Relaxed point defects in Ca5Al2Si2N8 (Pbcn)

Each is one defect in a periodic cell, named by the atoms that it adds and removes. Nearby atoms may have rearranged, and its site needn't be the most stable one. Unless it was free, the lattice is the bulk crystal's, which may come from another functional.

One interstitial N atom (Al16Ca40N65Si16, charge +3), loosely relaxed in r2SCAN:
137
Lattice="9.2255 -6.1406 0 9.2255 6.1406 0 0 0 15.4479" pbc="T T T"
N 12.506 -0.026 0.006
N 10.538 -3.178 0.057
N 3.319 -0.051 0.105
N 10.533 2.991 0.054
N 4.919 2.707 0.297
Si 13.85 -0.502 0.936
N 14.114 -2.304 1.011
Si 9.164 -3.658 1.088
Ca 12.505 2.305 1.14
Si 9.186 2.486 1.08
Ca 10.523 -0.783 1.171
Si 4.676 -0.611 1.155
Ca 10.511 5.281 1.167
N 8.845 -5.297 1.392
Ca 12.171 -4.132 1.428
N 5.018 -2.243 1.402
N 8.809 0.854 1.377
Ca 6.433 -4.129 1.624
Ca 7.438 -1.087 1.608
Ca 16.674 -1.014 1.643
Ca 6.554 1.895 1.689
N 9.077 -2.658 2.498
N 14.051 0.186 2.465
N 4.759 0.41 2.542
N 9.071 3.493 2.484
N 11.8 2.166 3.539
N 2.088 -0.889 3.6
N 11.326 -0.913 3.577
Al 12.517 0.473 3.645
N 11.75 -3.97 3.711
Al 10.549 -2.563 3.714
Al 10.589 3.56 3.662
Al 3.288 0.477 3.777
Ca 9.259 -5.327 3.902
Ca 4.619 -2.267 3.885
Ca 9.263 0.8 3.884
Ca 13.802 -2.264 3.986
N 6.66 -3.95 4.071
Al 7.878 -2.562 4.061
N 7.161 -0.867 4.104
N 16.418 -0.88 4.111
Al 5.951 0.507 4.097
Al 15.204 0.48 4.069
N 6.665 2.215 4.113
Al 7.913 3.573 4.069
N 9.37 -2.648 5.235
N 13.68 0.387 5.187
N 9.425 3.451 5.209
N 4.463 0.422 5.274
Ca 12.021 1.991 6.11
Ca 12.019 -4.151 6.208
Ca 1.811 -1.086 6.158
Ca 11.043 -1.072 6.153
N 4.178 -2.234 6.332
N 9.663 0.832 6.325
N 9.655 -5.285 6.353
N 13.421 -2.222 6.352
Ca 5.92 -3.85 6.568
Si 9.277 -3.656 6.647
Ca 7.921 -0.795 6.57
Ca 17.156 -0.789 6.565
Si 13.786 -0.583 6.624
Ca 5.92 2.261 6.573
Si 9.293 2.461 6.628
Si 4.555 -0.613 6.66
N 15.141 -0.073 7.623
N 7.934 2.964 7.632
N 7.923 -3.151 7.653
N 5.908 -0.114 7.671
N 10.518 -2.98 7.815
N 3.309 0.055 7.822
N 12.544 0.097 7.772
N 10.529 3.14 7.791
Si 9.158 -2.471 8.816
Si 4.666 0.567 8.814
Si 13.896 0.591 8.788
Si 9.175 3.642 8.798
Ca 12.529 -2.273 8.87
Ca 1.291 0.774 8.879
Ca 10.535 0.786 8.872
Ca 12.533 3.834 8.872
N 8.796 -0.84 9.113
N 5.029 2.209 9.085
N 14.275 2.213 9.112
N 8.789 5.271 9.09
Ca 6.437 4.139 9.234
Ca 6.431 -2.004 9.331
Ca 7.414 1.059 9.29
Ca 16.64 1.077 9.286
N 9.022 -3.449 10.241
N 4.769 -0.401 10.25
N 13.981 -0.449 10.177
N 9.084 2.635 10.21
N 11.299 0.844 11.336
N 1.999 0.851 11.316
Al 10.532 -3.593 11.389
N 11.805 -2.258 11.39
Al 3.235 -0.488 11.358
Al 12.499 -0.543 11.373
Ca 4.67 2.253 11.437
Al 10.581 2.543 11.38
N 11.798 3.933 11.365
Ca 13.833 2.254 11.547
Ca 9.191 5.302 11.536
Ca 9.198 -0.816 11.565
Al 15.167 -0.501 11.675
Al 7.907 2.546 11.738
Al 7.851 -3.571 11.781
Al 5.927 -0.478 11.794
N 16.353 0.877 11.835
N 6.7 3.948 11.758
N 6.636 -2.176 11.909
N 7.127 0.898 11.863
N 13.701 -0.454 12.917
N 4.372 -0.141 12.945
N 9.386 2.639 12.943
N 9.364 -3.527 12.963
Ca 11.964 -1.932 13.846
Ca 1.766 0.986 13.795
Ca 11.008 1.068 13.826
Ca 12.023 4.123 13.811
N 13.43 2.236 14.019
N 9.619 5.281 14.043
N 9.657 -0.873 14.056
Ca 6.221 4.088 14.056
Ca 5.952 -2.32 14.306
Si 13.778 0.612 14.264
Ca 7.925 0.771 14.281
Ca 17.168 0.837 14.263
Si 9.293 3.644 14.349
Si 9.278 -2.5 14.352
Si 4.593 0.523 14.475
N 4.406 2.426 14.533
N 15.131 0.068 15.323
N 7.933 -2.999 15.387
N 5.934 0.007 15.398
N 7.93 3.17 15.38

One interstitial N atom (Al16Ca40N65Si16, charge -1), loosely relaxed in r2SCAN:
137
Lattice="9.2255 -6.1406 0 9.2255 6.1406 0 0 0 15.4479" pbc="T T T"
N 3.408 -0.055 0.049
N 10.5 -3.147 0.103
N 6.158 -0.146 0.131
N 12.535 -0.076 0.087
N 10.57 3.024 0.079
Ca 12.588 -3.864 1.106
Si 9.166 -3.677 1.101
Si 4.733 -0.607 1.107
Si 13.9 -0.585 1.084
Si 9.214 2.533 1.103
Ca 1.352 -0.762 1.153
Ca 10.561 -0.79 1.165
Ca 12.535 2.273 1.164
N 8.814 -5.313 1.392
N 5.007 -2.253 1.441
N 14.266 -2.214 1.387
N 8.891 0.894 1.414
Ca 6.429 -4.125 1.607
Ca 16.633 -1.067 1.582
Ca 6.51 1.985 1.627
Ca 7.517 -1.075 1.676
N 9.063 -2.7 2.535
N 4.78 0.431 2.511
N 14.006 0.423 2.505
N 9.08 3.524 2.526
N 11.789 -3.903 3.611
N 2.078 -0.832 3.616
N 11.288 -0.841 3.611
N 11.762 2.224 3.628
Al 10.571 -2.537 3.674
Al 12.502 0.54 3.675
Al 3.286 0.551 3.668
Al 10.576 3.626 3.682
Ca 13.837 -2.238 3.846
Ca 9.224 -5.304 3.852
Ca 4.605 -2.217 3.864
Ca 9.267 0.885 3.869
Al 7.894 -2.549 4.092
N 16.374 -0.852 4.141
Al 5.96 0.534 4.072
Al 15.172 0.532 4.069
Al 7.898 3.614 4.075
N 6.685 -3.927 4.151
N 7.166 -0.856 4.152
N 6.705 2.218 4.167
N 9.409 -2.625 5.248
N 4.447 0.446 5.238
N 13.661 0.449 5.238
N 9.406 3.524 5.248
Ca 12.012 -4.113 6.123
Ca 1.824 -1.036 6.137
Ca 11.041 -1.039 6.128
Ca 12.016 2.031 6.14
N 9.65 -5.275 6.326
N 4.182 -2.204 6.337
N 13.396 -2.199 6.324
N 9.664 0.877 6.34
Ca 5.908 -3.846 6.571
Si 9.28 -3.648 6.64
Ca 7.928 -0.762 6.575
Ca 17.146 -0.768 6.576
Si 4.552 -0.574 6.636
Si 13.772 -0.573 6.634
Ca 5.909 2.301 6.572
Si 9.286 2.503 6.647
N 7.915 -3.157 7.639
N 5.908 -0.082 7.645
N 15.129 -0.086 7.644
N 7.924 2.99 7.65
N 10.511 -2.992 7.817
N 3.305 0.089 7.799
N 12.531 0.09 7.809
N 10.521 3.166 7.822
Si 9.148 -2.491 8.815
Si 4.663 0.584 8.806
Si 13.892 0.576 8.817
Si 9.157 3.66 8.821
Ca 12.518 -2.274 8.852
Ca 1.29 0.784 8.874
Ca 10.519 0.781 8.896
Ca 12.532 3.857 8.898
N 8.785 -0.858 9.104
N 5.02 2.218 9.092
N 14.255 2.206 9.124
N 8.782 5.289 9.114
Ca 6.425 -2.024 9.334
Ca 7.399 1.048 9.331
Ca 16.607 1.041 9.342
Ca 6.427 4.111 9.341
N 9.002 -3.502 10.218
N 4.767 -0.434 10.205
N 14.009 -0.446 10.216
N 9.039 2.661 10.231
N 11.69 -2.165 11.229
N 2.037 0.871 11.268
N 11.294 0.885 11.314
N 11.745 3.949 11.328
Al 10.526 -3.582 11.367
Al 3.256 -0.506 11.379
Al 12.479 -0.512 11.357
Al 10.549 2.557 11.399
Ca 4.473 2.295 11.521
Ca 9.191 -0.844 11.593
Ca 13.824 2.218 11.611
Ca 9.242 5.293 11.582
Al 7.848 -3.608 11.793
N 6.632 -2.231 11.849
Al 15.156 -0.565 11.82
Al 5.941 -0.517 11.781
N 7.214 0.803 11.793
Al 7.87 2.518 11.794
N 16.366 0.83 11.865
N 6.634 3.877 11.868
N 9.359 -3.469 12.942
N 4.435 -0.369 12.927
N 13.624 -0.403 12.931
N 9.384 2.645 12.966
Ca 11.915 -1.911 13.809
N 3.758 2.302 13.804
Ca 1.699 1.115 13.851
Ca 11.043 1.082 13.865
Ca 12.053 4.167 13.867
N 9.684 5.294 14.025
N 9.647 -0.866 14.075
N 13.408 2.216 14.062
Si 4.378 0.786 14.211
Ca 5.931 -2.277 14.314
Ca 17.112 0.729 14.295
Ca 7.952 0.791 14.315
Si 9.258 -2.49 14.382
Si 13.771 0.578 14.355
Ca 5.843 3.575 14.355
Si 9.307 3.68 14.366
N 5.806 1.198 15.012
N 7.915 -3.03 15.388
N 15.124 0.086 15.37
N 7.993 3.252 15.422

One interstitial N atom (Al16Ca40N65Si16, charge -3), loosely relaxed in r2SCAN:
137
Lattice="9.2255 -6.1406 0 9.2255 6.1406 0 0 0 15.4479" pbc="T T T"
N 12.557 -0.132 0.052
N 3.354 -0.047 0.074
N 10.585 3.149 0.06
Si 9.225 -3.716 1.024
Si 9.24 2.551 1.019
Si 4.718 -0.568 1.093
Si 13.926 -0.599 1.077
N 9.063 0.892 1.097
Ca 12.536 2.269 1.119
Ca 12.582 -3.871 1.167
Ca 10.611 -0.873 1.162
Ca 1.378 -0.739 1.204
N 8.825 -5.339 1.33
N 5.022 -2.225 1.303
Ca 7.639 -1.079 1.274
N 14.304 -2.23 1.402
Ca 6.482 -4.076 1.596
Ca 16.651 -1.073 1.617
Ca 6.566 1.887 1.763
N 9.156 -2.697 2.383
N 4.765 0.404 2.524
N 14.007 0.456 2.454
N 9.032 3.424 2.515
N 7.574 -0.495 3.34
N 11.752 -3.89 3.634
N 2.129 -0.877 3.559
N 11.328 -0.851 3.577
Al 12.515 0.545 3.648
N 11.742 2.218 3.573
Al 10.509 -2.513 3.652
Al 3.29 0.568 3.701
Ca 9.333 0.867 3.724
Al 10.543 3.629 3.691
Ca 9.078 -5.059 3.842
Ca 4.422 -2.236 3.755
Ca 13.816 -2.28 3.886
N 6.741 -3.919 3.985
Al 15.182 0.555 4.017
Al 7.636 -2.205 4.123
N 16.36 -0.858 4.107
Al 6.094 0.327 4.103
Al 7.857 3.578 4.102
N 6.645 2.191 4.226
N 9.284 -2.508 5.193
N 13.681 0.468 5.2
N 9.392 3.562 5.247
N 6.277 -1.408 5.304
N 4.367 0.454 5.269
Ca 11.047 -1.025 6.085
Ca 11.993 2.023 6.144
Ca 12.008 -4.151 6.229
Ca 1.969 -0.933 6.162
N 9.595 -5.177 6.295
N 13.404 -2.175 6.337
Si 4.988 -0.833 6.291
N 9.704 0.905 6.309
Ca 5.937 -3.639 6.38
N 3.966 -2.221 6.427
Ca 17.175 -0.743 6.524
Si 9.234 -3.545 6.596
Si 13.783 -0.541 6.614
Ca 5.857 2.234 6.554
Si 9.284 2.518 6.629
Ca 7.978 -0.691 6.699
N 15.133 -0.055 7.627
N 7.902 2.963 7.636
N 7.905 -3.117 7.675
N 5.813 -0.108 7.691
N 10.481 -2.861 7.763
N 12.532 0.12 7.782
N 10.488 3.164 7.832
N 3.081 0.239 8.031
Si 9.135 -2.441 8.812
Ca 12.529 -2.296 8.848
Ca 3.294 -2.168 8.77
Si 4.559 0.591 8.778
Si 13.885 0.616 8.786
Si 9.128 3.648 8.812
Ca 10.38 -5.292 8.89
Ca 10.509 0.815 8.872
N 5.043 2.226 9.106
N 14.242 2.234 9.136
N 8.722 5.272 9.105
N 8.76 -0.816 9.151
Ca 6.376 -1.994 9.307
Ca 7.297 1.068 9.341
Ca 16.58 1.097 9.251
Ca 6.402 4.144 9.253
N 9.052 -3.475 10.205
N 4.79 -0.384 10.245
N 13.986 -0.422 10.193
N 9.045 2.641 10.231
N 11.763 -2.224 11.299
N 2.053 0.846 11.338
N 11.285 0.846 11.338
N 11.767 3.917 11.34
Al 10.56 -3.611 11.369
Al 3.266 -0.531 11.361
Al 12.489 -0.538 11.371
Al 10.561 2.538 11.396
Ca 4.63 2.213 11.544
Ca 13.78 2.238 11.539
Ca 9.222 5.321 11.543
Ca 9.205 -0.846 11.575
Al 7.876 -3.613 11.755
N 6.686 -2.216 11.849
Al 5.943 -0.531 11.785
Al 15.167 -0.538 11.752
N 16.366 0.849 11.815
Al 7.887 2.545 11.776
N 6.682 3.923 11.834
N 7.149 0.861 11.865
N 9.395 -3.547 12.897
N 13.667 -0.456 12.924
N 4.45 -0.443 12.962
N 9.395 2.627 12.964
Ca 12.031 -2.042 13.81
Ca 1.85 1.04 13.812
Ca 12.044 4.142 13.845
Ca 11.004 1.04 13.919
N 9.671 5.318 13.948
N 9.633 -0.912 14.016
N 4.211 2.217 14.011
N 13.394 2.178 14.035
Si 9.303 -2.55 14.296
Ca 5.909 -2.33 14.268
Si 13.78 0.55 14.331
Ca 17.155 0.745 14.269
Ca 7.949 0.832 14.266
Si 9.312 3.716 14.324
Ca 5.931 3.824 14.311
Si 4.577 0.594 14.351
N 7.957 -3.09 15.28
N 15.143 0.059 15.336
N 10.569 -3.223 15.429
N 5.946 0.121 15.361
N 7.972 3.233 15.354

One interstitial N atom (Al16Ca40N65Si16, charge +2, atomic moments summing to 0.7 μB), loosely relaxed in r2SCAN:
137
Lattice="9.2255 -6.1406 0 9.2255 6.1406 0 0 0 15.4479" pbc="T T T"
N 12.507 -0.014 0.012
N 10.523 -3.179 0.066
N 3.325 -0.059 0.106
N 10.541 2.995 0.06
N 4.956 2.679 0.24
Si 13.846 -0.55 0.945
Si 9.158 -3.663 1.09
N 14.011 -2.309 1.075
Si 4.678 -0.614 1.138
Ca 12.511 2.304 1.133
Si 9.186 2.493 1.083
Ca 1.294 -0.837 1.167
Ca 10.531 -0.788 1.167
N 8.822 -5.301 1.395
Ca 12.251 -4.059 1.389
N 5.026 -2.248 1.4
N 8.815 0.857 1.371
Ca 6.426 -4.139 1.615
Ca 7.432 -1.082 1.607
Ca 16.653 -1.024 1.638
Ca 6.529 1.917 1.657
N 9.067 -2.658 2.5
N 14.045 0.187 2.472
N 4.769 0.393 2.541
N 9.079 3.503 2.488
N 11.803 2.173 3.545
N 2.087 -0.883 3.614
N 11.308 -0.898 3.595
Al 12.516 0.476 3.643
N 11.743 -3.967 3.699
Al 10.545 -2.559 3.706
Al 10.591 3.566 3.662
Al 3.289 0.487 3.756
Ca 9.259 -5.323 3.891
Ca 13.799 -2.26 3.929
Ca 4.618 -2.248 3.87
Ca 9.253 0.806 3.871
N 6.653 -3.946 4.076
Al 7.874 -2.561 4.06
N 7.164 -0.863 4.118
N 16.425 -0.87 4.123
Al 5.955 0.517 4.084
Al 15.2 0.482 4.061
N 6.666 2.224 4.119
Al 7.913 3.579 4.063
N 9.369 -2.648 5.238
N 13.679 0.399 5.194
N 9.426 3.455 5.213
N 4.464 0.436 5.27
Ca 12.023 1.996 6.111
Ca 12.016 -4.144 6.196
Ca 1.814 -1.082 6.156
Ca 11.041 -1.07 6.152
N 9.656 -5.285 6.349
N 4.18 -2.224 6.332
N 13.417 -2.22 6.332
N 9.662 0.836 6.324
Ca 5.915 -3.852 6.566
Si 9.277 -3.657 6.648
Ca 7.922 -0.792 6.572
Ca 17.159 -0.788 6.566
Si 13.784 -0.585 6.622
Ca 5.916 2.27 6.57
Si 9.295 2.464 6.63
Si 4.554 -0.601 6.656
N 15.141 -0.081 7.624
N 7.935 2.965 7.633
N 7.921 -3.155 7.654
N 5.909 -0.106 7.668
N 10.517 -2.982 7.817
N 3.31 0.065 7.821
N 12.544 0.092 7.776
N 10.531 3.142 7.794
Si 9.156 -2.475 8.817
Si 4.668 0.57 8.819
Si 13.897 0.581 8.792
Si 9.175 3.641 8.8
Ca 12.534 -2.283 8.876
Ca 1.29 0.772 8.879
Ca 10.533 0.781 8.871
Ca 12.538 3.835 8.873
N 8.795 -0.845 9.118
N 5.034 2.207 9.113
N 14.275 2.205 9.112
N 8.789 5.269 9.098
Ca 6.439 4.134 9.248
Ca 6.43 -2.008 9.33
Ca 7.413 1.056 9.292
Ca 16.638 1.071 9.292
N 9.023 -3.455 10.241
N 13.984 -0.457 10.182
N 4.77 -0.416 10.241
N 9.082 2.632 10.21
N 2 0.846 11.307
N 11.296 0.841 11.326
Al 10.534 -3.598 11.395
N 11.798 -2.256 11.389
Al 3.238 -0.494 11.364
Al 12.498 -0.546 11.381
Al 10.581 2.541 11.383
N 11.797 3.928 11.354
Ca 4.677 2.254 11.494
Ca 9.202 -0.822 11.577
Ca 13.834 2.243 11.557
Ca 9.202 5.306 11.552
Al 15.166 -0.509 11.698
Al 7.91 2.546 11.748
Al 7.853 -3.578 11.786
Al 5.927 -0.487 11.795
N 16.357 0.871 11.829
N 6.705 3.945 11.771
N 6.642 -2.182 11.899
N 7.134 0.889 11.854
N 13.693 -0.44 12.921
N 4.375 -0.174 12.937
N 9.392 2.644 12.946
N 9.363 -3.529 12.965
Ca 1.788 1.008 13.812
Ca 11.018 1.067 13.831
Ca 12.029 4.131 13.818
Ca 11.99 -1.952 13.873
N 13.429 2.243 14.012
N 9.646 5.289 14.04
N 9.655 -0.873 14.058
Ca 6.176 4.032 14.095
Ca 5.949 -2.317 14.311
Si 13.78 0.618 14.281
Ca 7.929 0.774 14.286
Ca 17.164 0.819 14.271
Si 9.279 -2.502 14.357
N 4.378 2.379 14.411
Si 9.304 3.655 14.352
Si 4.59 0.551 14.458
N 15.126 0.072 15.325
N 7.926 -3.001 15.385
N 5.934 0.003 15.387
N 7.949 3.188 15.383

One interstitial N atom (Al16Ca40N65Si16, charge -2, atomic moments summing to 0.7 μB), loosely relaxed in r2SCAN:
137
Lattice="9.2255 -6.1406 0 9.2255 6.1406 0 0 0 15.4479" pbc="T T T"
N 10.543 -3.153 0.037
N 3.326 -0.063 0.049
N 12.544 -0.083 0.046
N 10.55 3.048 0.053
Si 9.19 -3.648 1.063
Si 13.904 -0.572 1.061
Si 4.688 -0.547 1.067
Ca 12.54 2.297 1.122
Si 9.201 2.527 1.054
Ca 12.543 -3.845 1.154
Ca 1.337 -0.758 1.18
Ca 10.562 -0.803 1.154
N 8.822 -5.286 1.332
N 8.886 0.887 1.284
N 5.036 -2.185 1.356
N 14.271 -2.202 1.362
Ca 7.499 -1.053 1.466
Ca 6.462 -4.086 1.587
Ca 16.643 -1.03 1.59
Ca 6.471 2.036 1.587
N 4.76 0.504 2.444
N 9.076 -2.642 2.451
N 13.994 0.45 2.456
N 9.062 3.506 2.483
N 11.752 -3.897 3.618
N 2.147 -0.875 3.552
N 11.3 -0.846 3.582
Al 12.501 0.539 3.645
N 11.742 2.213 3.573
Al 10.511 -2.519 3.664
N 7.407 -0.57 3.703
Al 3.282 0.563 3.659
Al 10.563 3.632 3.675
Ca 4.485 -2.266 3.796
Ca 9.302 0.883 3.804
Ca 9.098 -5.144 3.854
Ca 13.809 -2.245 3.861
N 6.778 -3.994 3.963
Al 15.178 0.53 4.007
Al 5.978 0.574 3.977
N 16.387 -0.836 4.096
N 6.627 2.297 4.107
Al 7.884 3.625 4.051
Al 7.698 -2.38 4.169
N 9.325 -2.564 5.221
N 4.475 0.413 5.188
N 13.679 0.442 5.193
N 9.398 3.539 5.219
N 6.309 -1.668 5.387
Ca 11.059 -1.049 6.101
Ca 12.003 2.008 6.144
Ca 12.039 -4.178 6.216
Ca 1.972 -0.966 6.171
N 9.633 -5.224 6.3
N 13.412 -2.196 6.322
Si 5.038 -0.862 6.273
N 9.703 0.899 6.308
N 4.001 -2.232 6.416
Ca 5.948 -3.766 6.453
Ca 17.187 -0.759 6.533
Ca 5.891 2.261 6.548
Si 9.271 -3.6 6.621
Si 13.789 -0.564 6.611
Si 9.294 2.518 6.621
Ca 8.005 -0.738 6.669
N 5.853 -0.103 7.647
N 15.142 -0.071 7.619
N 7.915 2.974 7.621
N 7.938 -3.178 7.694
N 10.511 -2.904 7.779
N 12.542 0.099 7.779
N 10.502 3.169 7.815
N 3.114 0.237 7.979
Si 4.584 0.585 8.746
Si 9.159 -2.469 8.82
Ca 3.312 -2.177 8.773
Si 13.896 0.601 8.782
Si 9.141 3.647 8.805
Ca 10.415 -5.31 8.907
Ca 12.546 -2.31 8.852
Ca 10.52 0.803 8.866
N 8.779 -0.838 9.13
N 5.069 2.215 9.084
N 14.255 2.224 9.114
N 8.738 5.267 9.115
Ca 6.402 -2.006 9.29
Ca 7.323 1.055 9.319
Ca 16.601 1.077 9.283
Ca 6.42 4.136 9.271
N 9.066 -3.476 10.229
N 4.791 -0.4 10.211
N 14.005 -0.422 10.193
N 9.042 2.628 10.212
N 11.776 -2.22 11.306
N 11.297 0.854 11.317
N 11.759 3.925 11.321
Al 10.568 -3.601 11.389
Al 3.269 -0.527 11.351
Al 12.502 -0.533 11.364
N 2.056 0.851 11.354
Al 10.559 2.541 11.371
Ca 4.62 2.209 11.537
Ca 13.797 2.255 11.533
Ca 9.206 -0.84 11.566
Ca 9.22 5.309 11.564
Al 7.887 -3.604 11.768
N 6.689 -2.214 11.837
Al 5.944 -0.532 11.761
Al 15.176 -0.528 11.753
N 16.383 0.853 11.834
Al 7.885 2.539 11.767
N 6.685 3.928 11.834
N 7.148 0.857 11.854
N 9.398 -3.51 12.935
N 4.446 -0.438 12.936
N 13.671 -0.435 12.927
N 9.393 2.634 12.944
Ca 12.026 -2.021 13.823
Ca 1.826 1.052 13.835
Ca 11.04 1.053 13.844
Ca 12.02 4.143 13.824
N 9.651 -0.862 14.023
N 4.198 2.221 14.015
N 13.405 2.214 14.028
N 9.656 5.299 14.002
Si 9.295 -2.493 14.329
Ca 5.914 -2.292 14.261
Si 4.562 0.593 14.327
Si 13.782 0.585 14.326
Ca 7.94 0.805 14.267
Ca 17.159 0.784 14.278
Si 9.296 3.68 14.331
Ca 5.923 3.855 14.264
N 7.939 -2.997 15.324
N 5.926 0.109 15.337
N 15.138 0.092 15.337
N 7.944 3.197 15.35

One interstitial Ca atom (Al16Ca41N64Si16, charge +2), loosely relaxed in r2SCAN:
137
Lattice="9.2255 -6.1406 0 9.2255 6.1406 0 0 0 15.4479" pbc="T T T"
N 10.549 -3.213 0.113
N 3.279 -0.149 0.114
N 12.537 -0.033 0.118
N 10.469 2.957 0.077
Si 9.172 -3.632 1.131
Si 4.671 -0.59 1.124
Si 9.134 2.461 1.09
Ca 12.537 -3.863 1.219
Ca 1.248 -0.793 1.166
Ca 10.592 -0.821 1.244
Si 13.867 -0.489 1.164
Ca 12.502 2.34 1.197
N 8.766 -5.256 1.41
N 5.061 -2.203 1.427
N 14.253 -2.137 1.393
N 8.817 0.811 1.405
Ca 6.445 -4.09 1.655
Ca 7.366 -1.07 1.741
Ca 16.613 -0.99 1.704
Ca 6.415 2.056 1.666
N 9.06 -2.629 2.539
N 4.78 0.45 2.499
N 8.991 3.482 2.483
N 14.001 0.499 2.552
N 11.76 -3.936 3.614
N 2.037 -0.86 3.577
N 11.321 -0.868 3.628
N 11.719 2.211 3.617
Al 10.567 -2.546 3.708
Al 3.257 0.512 3.675
Al 12.489 0.549 3.708
Al 10.523 3.6 3.667
Ca 9.24 -5.282 3.892
Ca 4.606 -2.262 3.917
Ca 13.802 -2.212 3.91
Ca 9.244 0.847 3.902
Al 7.893 -2.543 4.117
N 16.358 -0.851 4.139
Al 5.932 0.526 4.092
Al 15.168 0.55 4.111
N 6.639 2.221 4.144
Al 7.85 3.593 4.083
N 6.687 -3.917 4.175
N 7.147 -0.855 4.163
N 4.415 0.393 5.233
N 9.364 3.493 5.222
N 9.404 -2.646 5.264
N 13.657 0.439 5.266
Ca 12.013 -4.144 6.149
Ca 1.821 -1.07 6.127
Ca 11.042 -1.062 6.156
Ca 12.008 2.013 6.161
N 9.66 -5.3 6.348
N 9.651 0.854 6.349
N 4.189 -2.24 6.356
N 13.39 -2.214 6.351
Ca 5.912 -3.872 6.609
Ca 7.927 -0.798 6.585
Ca 17.145 -0.782 6.57
Si 4.548 -0.608 6.645
Ca 5.901 2.286 6.572
Si 9.273 2.485 6.633
Si 9.285 -3.673 6.661
Si 13.772 -0.587 6.661
N 5.911 -0.102 7.644
N 7.928 -3.185 7.671
N 15.135 -0.122 7.674
N 7.919 2.976 7.651
N 10.523 -3.017 7.831
N 3.312 0.05 7.819
N 12.541 0.069 7.842
N 10.52 3.168 7.783
Si 9.166 -2.52 8.834
Ca 12.518 -2.279 8.842
Si 4.672 0.558 8.807
Si 9.172 3.639 8.803
Si 13.904 0.546 8.851
Ca 1.303 0.749 8.875
Ca 10.523 0.766 8.877
Ca 12.542 3.819 8.874
N 8.803 -0.887 9.13
N 5.012 2.198 9.098
N 14.278 2.174 9.154
N 8.789 5.249 9.166
Ca 6.438 -2.056 9.329
Ca 7.404 1.005 9.272
Ca 16.632 1.02 9.338
Ca 6.423 4.094 9.294
N 9.047 -3.527 10.25
N 4.807 -0.428 10.235
N 9.109 2.572 10.174
N 14.032 -0.494 10.253
N 11.334 0.83 11.323
N 2.115 0.854 11.345
N 11.775 3.914 11.306
Al 10.539 -3.628 11.41
N 11.757 -2.244 11.356
Al 3.292 -0.564 11.384
Al 12.519 -0.563 11.407
Ca 4.336 2.223 11.43
Al 10.617 2.513 11.367
Ca 9.278 -0.865 11.56
Ca 13.861 2.201 11.591
Ca 9.248 5.322 11.612
Al 8.014 2.502 11.674
Al 7.88 -3.648 11.804
Al 5.968 -0.577 11.775
Al 15.198 -0.601 11.815
N 7.232 0.79 11.845
N 6.682 -2.261 11.879
N 16.396 0.79 11.876
N 6.685 3.803 11.982
N 9.434 2.621 12.924
N 9.386 -3.582 12.986
N 4.445 -0.473 12.963
N 13.692 -0.427 13.009
Ca 6.423 1.976 13.604
Ca 11.092 1.048 13.824
Ca 11.959 4.092 13.824
Ca 12.043 -2.035 13.885
Ca 1.771 1.022 13.884
N 9.847 -0.962 14.017
N 13.364 2.247 14.045
N 4.184 2.15 14.071
N 9.596 5.254 14.085
Ca 5.897 -2.314 14.313
Ca 17.155 0.814 14.325
Si 9.247 3.608 14.344
Si 9.349 -2.545 14.372
Si 4.436 0.477 14.4
Si 13.758 0.65 14.393
Ca 15.051 -1.9 14.516
Ca 8.212 0.377 14.603
N 5.895 0.11 15.343
N 7.856 3.059 15.311
N 7.965 -2.893 15.396
N 15.116 0.217 15.437
